BaZnGe2O6 (R-3)

BaZnGe2O6 was modelled from SrZnC2O6 (R-3; itself a constructed crystal) by replacing C by Ge, then replacing Sr by Ba.

Method
The geometry is from HSE06 (our DFT code, 420 eV cutoff) under symmetry constraints. Values from r2SCAN (our DFT code), PBEsol+D3(BJ)+U (VASP; U = 7.5 eV on Zn d) and the machine-learned potential MACE-MPA-0 follow a separate relaxation.

Computing times, on virtual CPUs of a shared AMD EPYC server
Method | k-points | One run
HSE06 (our DFT code) | 6×6×6 | 38 s on 4 CPUs
r2SCAN (our DFT code) | 6×6×6 | 54 s on 1 CPU
PBEsol+D3(BJ)+U (VASP) | 6×6×6 | not given
mBJ (VASP) | 6×6×6 | not given
mTASK (VASP) | 6×6×6 | not given
DSH (our DFT code) | 3×3×3 | 48 s on 1 CPU
MACE-MPA-0 | n/a | under 1 s on 1 CPU
One run is the wall time to compute the 10-atom cell from scratch, at fixed geometry with those k-points, plus any analysis of its bands, orbitals and charges, which differs between methods. One run of DSH (our DFT code) leaves out the run for its permittivity.

Structure
data_BaZnGe2O6
_symmetry_space_group_name_H-M 'R-3'
_symmetry_Int_Tables_number 148
_cell_length_a 5.056
_cell_length_b 5.056
_cell_length_c 19.098
_cell_angle_alpha 90
_cell_angle_beta 90
_cell_angle_gamma 120
loop_
_atom_site_label
_atom_site_fract_x
_atom_site_fract_y
_atom_site_fract_z
Ge1 0 0 0.1723
O1 0.3382 0.032 0.2203
Zn1 0 0 0.5
Ba1 0 0 0

Ba has 2 Ge at 3.29 and 6 O at 2.68 Å; Zn has 6 O at 2.10 Å.

Properties
Property | HSE06 | r2SCAN | PBEsol+D3(BJ)+U | MACE-MPA-0
Band gap (eV) | 4.61 | 3.35 | 3.23 | n/a
Formation energy (eV/atom) | −1.956 | −2.069 | n/a | −2.005
Volume per atom (Å³) | 14.09 | 14.15 | 13.64 | 14.70
Bulk modulus (GPa) | 113 | 112 | n/a | 100
Harmonic-mean electron mass (m_e) | 0.402 | 0.401 | 0.383 | n/a
Harmonic-mean hole mass (m_e) | n/a | n/a | 1.75 | n/a

In HSE06 the gap is indirect. The hybrid DSH in our DFT code disagrees on the band gap, giving 6.57 eV. mBJ in the program VASP disagrees on the harmonic-mean electron mass, giving 0.505 m_e.

Stability
At 0 K, PBEsol in our DFT code finds no imaginary vibration at the zone centre.